Relaxed structures: Cmc21 Y3GaO6(110) on P-3m1 Tm2O2S(01-11)

2 cells of Y3GaO6(110) on 3 of Tm2O2S(01-11), with [1-12] along [10-1-1]; the film is strained by +3.0% and +2.1% in the plane and −2.0% along its normal. The learned potential PET-MAD placed the film on the substrate, for up to three pairs of terminations. DFT then relaxed up to 6 Å on each side of the interface, with the rest of the substrate held and the rest of the film rigid, and the same atoms of each slab alone.

The interface (12 Ga, 114 O, 21 S, 42 Tm and 36 Y atoms), relaxed in r2SCAN+rVV10:
225
Lattice="5.5582 7.2256 0 -5.5582 7.2256 0 0 0 53.76" pbc="T T F"
O -1.853 4.564 6.774
O 1.853 4.564 6.774
O 0 11.79 6.774
Tm -0.001 3.549 7.417
S -3.704 8.553 7.397
S 0.001 8.553 7.397
S 3.707 8.553 7.397
Tm -1.853 10.774 7.417
Tm 1.852 10.774 7.417
Tm -1.854 6.487 7.808
Tm 1.852 6.487 7.808
Tm -0.001 13.712 7.808
O -3.705 5.514 8.555
O 0 5.514 8.555
O 3.706 5.514 8.555
O 0.001 3.018 9.616
O -1.851 10.243 9.616
O 1.854 10.243 9.616
Tm -3.705 9.243 10.36
Tm 0 9.243 10.36
Tm 3.706 9.243 10.36
S -1.853 7.148 10.557
S 1.853 7.148 10.557
S 0 14.374 10.557
Tm -3.704 5.024 10.714
Tm 0.001 5.024 10.714
Tm 3.707 5.024 10.714
O -1.851 4.013 11.422
O 1.854 4.013 11.422
O 0.002 11.239 11.422
O -3.705 8.801 12.649
O 0 8.801 12.649
O 3.705 8.801 12.649
Tm 0 0.595 13.357
Tm -1.853 7.82 13.357
Tm 1.853 7.82 13.357
S -3.705 5.701 13.5
S 0 5.701 13.5
S 3.705 5.701 13.5
Tm -1.853 3.581 13.643
Tm 1.853 3.581 13.643
Tm 0 10.807 13.643
O 0 2.6 14.351
O -1.853 9.825 14.351
O 1.853 9.825 14.351
O 0 0.151 15.524
O -1.853 7.376 15.524
O 1.853 7.376 15.524
Tm -3.705 6.395 16.232
Tm 0 6.395 16.232
Tm 3.705 6.395 16.232
S -1.853 4.276 16.375
S 1.853 4.276 16.375
S 0 11.501 16.375
Tm 0 2.156 16.518
Tm -1.853 9.382 16.518
Tm 1.853 9.382 16.518
O -3.705 8.4 17.226
O 0 8.4 17.226
O 3.705 8.4 17.226
O -3.705 5.951 18.399
O 0 5.951 18.399
O 3.705 5.951 18.399
Tm -1.853 4.97 19.107
Tm 1.853 4.97 19.107
Tm 0 12.195 19.107
S 0 2.85 19.25
S -1.853 10.076 19.25
S 1.853 10.076 19.25
Tm -3.705 7.956 19.393
Tm 0 7.956 19.393
Tm 3.705 7.956 19.393
O -1.853 6.975 20.101
O 1.853 6.975 20.101
O 0 14.201 20.101
O -1.863 4.521 21.279
O 1.852 4.533 21.28
O 0.009 11.757 21.269
Tm -0.011 3.56 21.98
Tm 1.834 10.745 22.011
Tm -1.83 10.793 21.965
S -0.017 8.632 22.147
S -3.69 8.663 22.087
S 3.704 8.66 22.148
Tm -1.846 6.504 22.282
Tm 1.839 6.544 22.285
Tm 0.007 13.767 22.267
O -3.72 5.526 22.982
O 0.002 5.539 22.993
O 3.716 5.584 22.954
O 0.044 3.067 24.135
O -1.802 10.35 24.11
O 1.741 10.276 24.169
Tm -3.677 9.324 24.675
Tm 3.706 9.287 24.889
S -5.497 7.249 25.022
S -1.906 7.229 24.996
Tm -0.053 9.33 24.971
Tm -3.789 5.094 25.125
Tm 3.756 5.206 25.124
S 1.836 7.207 25.103
Tm 0.061 5.043 25.185
O -1.918 4.107 25.589
O 1.992 3.927 25.927
O -0.056 11.276 26.003
O 3.933 9.031 27.178
O -0.432 5.579 27.265
O 3.872 5.721 27.391
O -1.048 8.805 27.414
O -3.225 5.98 27.624
Ga -1.607 7.026 27.646
Y -2.052 10.77 27.659
Y -2.046 3.931 27.776
Ga 3.495 7.421 27.997
O 1.835 7.478 28.77
Y 0.554 12.654 28.912
O 1.917 3.496 29.128
Y 0.76 5.54 29.096
O 1.868 10.742 29.149
O -0.833 11.02 29.446
O 4.771 7.278 29.5
Y 0.396 9.029 29.546
O -0.813 3.869 29.556
O -1.013 7.048 29.56
Y 0.308 2.003 29.731
O -3.822 5.763 30.827
O 1.893 5.669 30.988
Y -2.496 3.635 31.089
Y -2.38 10.835 31.081
O -3.697 8.912 31.285
O 1.88 8.93 31.352
O -0.937 1.999 31.532
O -0.905 9.148 31.477
Y -2.142 7.296 31.55
Y 3.378 7.329 31.558
O -1.08 5.295 32.234
O -1.069 12.522 32.21
Ga 0.765 12.703 32.411
Ga 0.76 5.449 32.465
O 1.723 3.947 32.999
O 1.723 11.172 32.999
Y 0.582 1.963 33.109
Y 0.582 9.188 33.109
O -4.055 6.804 33.483
O 1.503 6.804 33.483
O -1.277 7.52 33.936
O 4.282 7.52 33.936
Y -2.197 5.135 34.309
Y 3.361 5.135 34.309
O -1.059 3.151 34.419
O -1.059 10.377 34.419
Ga -2.02 8.87 35.004
Ga 3.538 8.87 35.004
O -3.853 9.063 35.165
O 1.705 9.063 35.165
Y -4.968 7 35.731
Y 0.59 7 35.731
O -3.707 5.109 35.915
O 1.851 5.109 35.915
O -0.914 5.41 36.098
O -0.914 12.636 36.098
Y 0.339 3.464 36.375
Y 0.339 10.689 36.375
O -1.004 1.38 36.555
O -1.004 8.606 36.555
O -3.782 7.326 37.617
O 1.777 7.326 37.617
Y -2.441 5.245 37.798
Y 3.118 5.245 37.798
O 1.865 3.297 38.077
O 1.865 10.523 38.077
O -0.928 3.598 38.258
O -0.928 10.823 38.258
Y -2.188 8.933 38.445
Y 3.37 8.933 38.445
O -1.075 6.869 39.009
O 4.483 6.869 39.009
Ga -4.799 7.062 39.17
Ga 0.759 7.062 39.17
O -3.835 5.555 39.754
O 1.723 5.555 39.754
Y 0.582 3.571 39.865
Y 0.582 10.797 39.865
O -4.055 8.413 40.239
O 1.503 8.413 40.239
O -1.277 1.903 40.691
O -1.277 9.129 40.691
Y -2.197 6.744 41.065
Y 3.361 6.744 41.065
O -1.059 4.76 41.175
O -1.059 11.985 41.175
Ga -2.02 3.253 41.759
Ga -2.02 10.478 41.759
O 1.698 3.429 41.922
O 1.698 10.655 41.922
Y 0.615 1.36 42.53
Y 0.615 8.585 42.53
O -3.694 6.714 42.655
O 1.864 6.714 42.655
O -0.9 6.978 42.9
O 4.658 6.978 42.9
Y 0.357 5.069 43.108
Y 0.356 12.295 43.108
O -0.963 3.02 43.27
O -0.963 10.246 43.27
O -3.681 8.845 44.381
O 1.877 8.845 44.381
Y -2.388 6.883 44.632
Y 3.17 6.883 44.632
O -3.597 4.902 44.694
O 1.962 4.902 44.694
Y -2.193 3.136 45.136
Y -2.193 10.362 45.136
O -0.887 5.106 45.243
O -0.887 12.332 45.243
O -0.952 1.349 45.699
O -0.952 8.575 45.699
Ga 0.852 1.45 46.028
Ga 0.852 8.675 46.028
Y 0.832 5.073 46.471
O -3.914 7.064 46.487
O 1.644 7.065 46.487
Y 0.832 12.299 46.471
O 1.544 3.023 46.751
O 1.544 10.248 46.751

The strained slab of Cmc21 Y3GaO6(110) alone (12 Ga, 72 O and 36 Y atoms), relaxed in r2SCAN+rVV10:
120
Lattice="5.5582 7.2256 0 -5.5582 7.2256 0 0 0 33.6" pbc="T T F"
O -1.246 5.682 7.146
O 4.312 5.682 7.146
O -1.149 1.642 7.408
Y -1.967 3.632 7.42
O -1.148 8.868 7.408
Y -1.967 10.858 7.419
Ga -1.939 7.255 7.874
Ga 3.619 7.255 7.874
O -3.747 7.36 8.204
O 1.811 7.36 8.204
O 1.875 3.607 8.649
O 1.875 10.832 8.649
Y 0.569 5.567 8.768
Y 0.569 12.793 8.768
O -0.832 3.801 9.191
O -0.832 11.027 9.191
Y 0.376 1.822 9.262
Y 0.376 9.048 9.262
O -0.917 7.084 9.519
O 4.641 7.084 9.519
O -3.761 5.686 10.629
O 1.797 5.686 10.629
Y -2.433 3.638 10.782
Y -2.433 10.864 10.782
O -3.686 8.961 10.994
O 1.872 8.961 10.994
O -0.924 1.991 11.228
O -0.924 9.216 11.228
Y -2.18 7.347 11.368
Y 3.378 7.347 11.368
O -1.091 5.273 11.965
O -1.091 12.498 11.965
Ga 0.747 5.45 12.155
Ga 0.747 12.675 12.155
O 1.718 3.948 12.71
O 1.718 11.174 12.71
Y 0.578 1.964 12.821
Y 0.578 9.189 12.821
O -4.06 6.806 13.195
O 1.498 6.806 13.195
O -1.281 7.521 13.647
O 4.277 7.521 13.647
Y -2.201 5.136 14.02
Y 3.357 5.136 14.02
O -1.064 3.152 14.13
O -1.064 10.378 14.13
Ga -2.025 8.871 14.715
Ga 3.533 8.871 14.715
O -3.858 9.064 14.876
O 1.7 9.064 14.876
Y -4.973 7.001 15.442
Y 0.585 7.001 15.442
O -3.711 5.11 15.626
O 1.847 5.11 15.626
O -0.919 5.411 15.809
O -0.919 12.637 15.809
Y 0.334 3.465 16.087
Y 0.334 10.69 16.087
O -1.009 1.381 16.267
O -1.009 8.607 16.267
O -3.786 7.327 17.328
O 1.772 7.327 17.328
Y -2.445 5.246 17.51
Y 3.113 5.246 17.51
O 1.86 3.298 17.788
O 1.86 10.524 17.788
O -0.933 3.599 17.97
O -0.933 10.824 17.97
Y -2.193 8.934 18.156
Y 3.365 8.934 18.156
O -1.08 6.87 18.72
O 4.479 6.87 18.72
Ga -4.803 7.063 18.881
Ga 0.755 7.063 18.881
O -3.84 5.556 19.465
O 1.718 5.557 19.465
Y 0.578 3.572 19.576
Y 0.578 10.798 19.576
O -4.06 8.414 19.95
O 1.498 8.414 19.95
O -1.281 1.904 20.402
O -1.281 9.13 20.402
Y -2.201 6.745 20.776
Y 3.357 6.745 20.776
O -1.064 4.761 20.886
O -1.064 11.986 20.886
Ga -2.025 3.254 21.47
Ga -2.025 10.479 21.47
O 1.693 3.43 21.633
O 1.693 10.656 21.633
Y 0.61 1.361 22.241
Y 0.61 8.586 22.241
O -3.699 6.715 22.366
O 1.859 6.715 22.366
O -0.905 6.979 22.611
O 4.653 6.979 22.611
Y 0.352 5.07 22.82
Y 0.352 12.296 22.82
O -0.967 3.021 22.982
O -0.967 10.247 22.982
O -3.685 8.846 24.092
O 1.873 8.846 24.092
Y -2.393 6.884 24.343
Y 3.165 6.884 24.343
O -3.601 4.903 24.405
O 1.957 4.903 24.405
Y -2.197 3.137 24.847
Y -2.197 10.363 24.847
O -0.892 5.107 24.954
O -0.892 12.333 24.954
O -0.957 1.351 25.41
O -0.957 8.576 25.41
Ga 0.847 1.451 25.739
Ga 0.847 8.676 25.739
Y 0.827 5.074 26.183
O -3.919 7.066 26.198
O 1.639 7.066 26.198
Y 0.827 12.3 26.183
O 1.539 3.024 26.462
O 1.539 10.249 26.462
